Relaxed crystal structures

Ca2CoWO6 (P21/c), relaxed in r2SCAN+U:
{"group": "P2_1/c", "cell": {"a": 5.405, "b": 5.592, "c": 9.443, "beta": 125.25}, "sites": [["Ca", "4e", 0.2612, 0.0557, 0.7474], ["Co", "2a", 0, 0, 0], ["W", "2d", 0.5, 0, 0.5], ["O", "4e", 0.1662, 0.0318, 0.2607], ["O", "4e", 0.2577, 0.6921, 0.045], ["O", "4e", 0.366, 0.2172, 0.0531]]}

NiCoTi2O6 (R3), relaxed in r2SCAN+U:
{"group": "R3", "cell": {"a": 5.065, "c": 13.793}, "sites": [["Co", "3a", 0, 0, 0.287], ["Ni", "3a", 0, 0, 0.7942], ["Ti", "3a", 0, 0, 0.0029], ["Ti", "3a", 0, 0, 0.5006], ["O", "9b", 0.0375, 0.3453, 0.0632], ["O", "9b", 0.6539, 0.9565, 0.5629]]}

Mg2CoWO6 (R3), relaxed in r2SCAN+U:
{"group": "R3", "cell": {"a": 5.145, "c": 27.662}, "sites": [["W", "3a", 0, 0, 0], ["W", "3a", 0, 0, 0.5012], ["Co", "3a", 0, 0, 0.143], ["Co", "3a", 0, 0, 0.3972], ["Mg", "3a", 0, 0, 0.6471], ["Mg", "3a", 0, 0, 0.8983], ["Mg", "3a", 0, 0, 0.2535], ["Mg", "3a", 0, 0, 0.7531], ["O", "9b", 0.9622, 0.6652, 0.0339], ["O", "9b", 0.9709, 0.6696, 0.5345], ["O", "9b", 0.3706, 0.046, 0.287], ["O", "9b", 0.3682, 0.0508, 0.7871]]}

PbCo(SeO3)2 (P21), relaxed in r2SCAN+U:
{"group": "P2_1", "cell": {"a": 6.323, "b": 5.084, "c": 8.707, "beta": 90.76}, "sites": [["Pb", "2a", 0.2414, 0, 0.4821], ["Co", "2a", 0.2485, 0.9781, 0.9959], ["Se", "2a", 0.2353, 0.4906, 0.2068], ["Se", "2a", 0.2768, 0.4686, 0.7814], ["O", "2a", 0.0644, 0.6215, 0.0721], ["O", "2a", 0.114, 0.5579, 0.3778], ["O", "2a", 0.1892, 0.1561, 0.202], ["O", "2a", 0.3153, 0.8006, 0.7905], ["O", "2a", 0.4281, 0.3397, 0.9286], ["O", "2a", 0.4231, 0.3924, 0.6218]]}

PbCo(TeO3)2 (P21), relaxed in r2SCAN+U:
{"group": "P2_1", "cell": {"a": 6.963, "b": 5.28, "c": 8.632, "beta": 87.04}, "sites": [["Pb", "2a", 0.2335, 0, 0.4671], ["Co", "2a", 0.1819, 0.9948, 0.9857], ["Te", "2a", 0.2719, 0.5032, 0.1883], ["Te", "2a", 0.2537, 0.4778, 0.7528], ["O", "2a", 0.0719, 0.6549, 0.0738], ["O", "2a", 0.154, 0.592, 0.3859], ["O", "2a", 0.1858, 0.1612, 0.2031], ["O", "2a", 0.3058, 0.8198, 0.7925], ["O", "2a", 0.3426, 0.3207, 0.9317], ["O", "2a", 0.4641, 0.3954, 0.6193]]}

CaCo(TeO3)2 (P21/c), relaxed in r2SCAN+U:
{"group": "P2_1/c", "cell": {"a": 8.07, "b": 5.41, "c": 6.246, "beta": 90.71}, "sites": [["Ca", "2a", 0, 0, 0], ["Co", "2b", 0.5, 0, 0], ["Te", "4e", 0.2725, 0.0144, 0.5052], ["O", "4e", 0.0939, 0.1259, 0.3304], ["O", "4e", 0.2707, 0.671, 0.4426], ["O", "4e", 0.4413, 0.1364, 0.3184]]}

BeCo(SeO3)2 (P21), relaxed in r2SCAN+U:
{"group": "P2_1", "cell": {"a": 6.173, "b": 4.861, "c": 8.099, "beta": 77.26}, "sites": [["Be", "2a", 0.1201, 0.95, 0.4196], ["Co", "2a", 0.257, 0.9516, -0.0058], ["Se", "2a", 0.1757, 0.469, 0.2292], ["Se", "2a", 0.6152, 0.9439, 0.269], ["O", "2a", 0.0404, 0.6006, 0.0871], ["O", "2a", 0.0907, 0.1293, 0.2466], ["O", "2a", 0.0133, 0.6239, 0.4174], ["O", "2a", 0.6144, 0.2826, 0.2265], ["O", "2a", 0.5503, 0.808, 0.0838], ["O", "2a", 0.3737, 0.9056, 0.4131]]}

BeCoTe2O6 (P21), relaxed in r2SCAN+U:
{"group": "P2_1", "cell": {"a": 7.009, "b": 5.037, "c": 8.167, "beta": 69.06}, "sites": [["Be", "2a", 0.1136, 0.95, 0.4227], ["Co", "2a", 0.1815, 0.9602, 0.9838], ["Te", "2a", 0.2188, 0.4763, 0.1938], ["Te", "2a", 0.6174, 0.9633, 0.2969], ["O", "2a", 0.0391, 0.618, 0.0867], ["O", "2a", 0.1205, 0.12, 0.2364], ["O", "2a", 0.0339, 0.6303, 0.4185], ["O", "2a", 0.5971, 0.307, 0.2212], ["O", "2a", 0.6344, 0.7978, 0.0814], ["O", "2a", 0.3421, 0.9127, 0.4239]]}

ZnCoTe2O6 (P21), relaxed in r2SCAN+U:
{"group": "P2_1", "cell": {"a": 7.243, "b": 5.354, "c": 8.174, "beta": 66.97}, "sites": [["Zn", "2a", 0.1336, 0.945, 0.4171], ["Co", "2a", 0.1738, 0.9633, 0.9652], ["Te", "2a", 0.2506, 0.4674, 0.1485], ["Te", "2a", 0.6352, 1.0041, 0.3145], ["O", "2a", 0.0533, 0.6215, 0.0777], ["O", "2a", 0.144, 0.1376, 0.2023], ["O", "2a", 0.0982, 0.5829, 0.3926], ["O", "2a", 0.584, 0.2837, 0.201], ["O", "2a", 0.647, 0.7858, 0.1263], ["O", "2a", 0.3708, 0.9485, 0.47]]}

ZnCo(SeO3)2 (P21/c), relaxed in r2SCAN+U:
{"group": "P2_1/c", "cell": {"a": 7.632, "b": 5.04, "c": 5.938, "beta": 90.51}, "sites": [["Zn", "2a", 0, 0, 0], ["Co", "2b", 0.5, 0, 0], ["Se", "4e", 0.251, 0.0173, 0.4756], ["O", "4e", 0.0777, 0.1331, 0.3136], ["O", "4e", 0.2509, 0.6801, 0.4285], ["O", "4e", 0.423, 0.1353, 0.3157]]}

BeCo(SeO3)2 (C2), relaxed in r2SCAN+U:
{"group": "C2", "cell": {"a": 16.842, "b": 4.965, "c": 6.276, "beta": 103.31}, "sites": [["Be", "4c", 0.9467, 0.92, 0.3455], ["Co", "4c", 0.7518, 0.9302, 0.2256], ["Se", "4c", 0.8587, 0.4361, 0.3099], ["Se", "4c", 0.8782, 0.9589, 0.7611], ["O", "4c", 0.7829, 0.5557, 0.0977], ["O", "4c", 0.8708, 0.1081, 0.2151], ["O", "4c", 0.9384, 0.6121, 0.2626], ["O", "4c", 0.8564, 0.2874, 0.7607], ["O", "4c", 0.8014, 0.8221, 0.5647], ["O", "4c", 0.9553, 0.9847, 0.6126]]}

ZnCo(SeO3)2 (C2), relaxed in r2SCAN+U:
{"group": "C2", "cell": {"a": 18.274, "b": 5.859, "c": 6.537, "beta": 109.11}, "sites": [["Zn", "4c", 0.9351, 0.93, 0.2762], ["Co", "4c", 0.731, 0.7423, 0.1614], ["Se", "4c", 0.8799, 0.4308, 0.2387], ["Se", "4c", 0.8663, 0.9228, 0.6343], ["O", "4c", 0.7861, 0.4885, 0.0624], ["O", "4c", 0.8864, 0.1903, 0.0937], ["O", "4c", 0.9337, 0.6227, 0.159], ["O", "4c", 0.8142, 0.1634, 0.6124], ["O", "4c", 0.8351, 0.8311, 0.3694], ["O", "4c", 0.9523, 1.0169, 0.6102]]}

ZnCo(SeO3)2 (C2), relaxed in r2SCAN:
{"group": "C2", "cell": {"a": 18.195, "b": 5.848, "c": 6.459, "beta": 108.46}, "sites": [["Zn", "4c", 0.936, 0.93, 0.2742], ["Co", "4c", 0.7319, 0.7408, 0.1596], ["Se", "4c", 0.8808, 0.4308, 0.2378], ["Se", "4c", 0.865, 0.9216, 0.6346], ["O", "4c", 0.7864, 0.4885, 0.0599], ["O", "4c", 0.8868, 0.1899, 0.0909], ["O", "4c", 0.9347, 0.6224, 0.1552], ["O", "4c", 0.8121, 0.1625, 0.6109], ["O", "4c", 0.8352, 0.8293, 0.3672], ["O", "4c", 0.9515, 0.0167, 0.6112]]}

ZnCo(SeO3)2 (P21/c), relaxed in r2SCAN+U:
{"group": "P2_1/c", "cell": {"a": 5.039, "b": 5.939, "c": 9.146, "beta": 123.47}, "sites": [["Co", "2a", 0, 0, 0], ["Zn", "2d", 0.5, 0, 0.5], ["Se", "4e", 0.7314, 0.0241, 0.2486], ["O", "4e", 0.0689, 0.0714, 0.2489], ["O", "4e", 0.4419, 0.1853, 0.0758], ["O", "4e", 0.7865, 0.1849, 0.421]]}

ZnCo(SeO3)2 (Pnn2), relaxed in r2SCAN+U:
{"group": "Pnn2", "cell": {"a": 6.294, "b": 7.479, "c": 6.875}, "sites": [["Zn", "2a", 0, 0, 0], ["Co", "2b", 0, 0.5, 0.1189], ["Se", "4c", 0.185, 0.2798, 0.7513], ["O", "4c", 0.0817, 0.7783, 0.1184], ["O", "4c", 0.2477, 0.0711, 0.8456], ["O", "4c", 0.237, 0.4277, 0.9277]]}

ZnCo(SeO3)2 (P21), relaxed in r2SCAN+U:
{"group": "P2_1", "cell": {"a": 6.865, "b": 4.949, "c": 8.747, "beta": 90.03}, "sites": [["Co", "2a", 0.1754, 0.7, 0.0129], ["Zn", "2a", 0.6765, 0.2033, 0.4792], ["Se", "2a", 0.055, 0.303, 0.2964], ["Se", "2a", 0.5498, 0.806, 0.2081], ["O", "2a", 0.003, 0.4341, 0.1134], ["O", "2a", 0.5032, 0.9281, 0.3929], ["O", "2a", 0.3634, 0.9447, 0.1068], ["O", "2a", 0.7319, 0.0257, 0.1729], ["O", "2a", 0.8717, 0.4432, 0.4013], ["O", "2a", 0.2413, 0.5109, 0.3346]]}
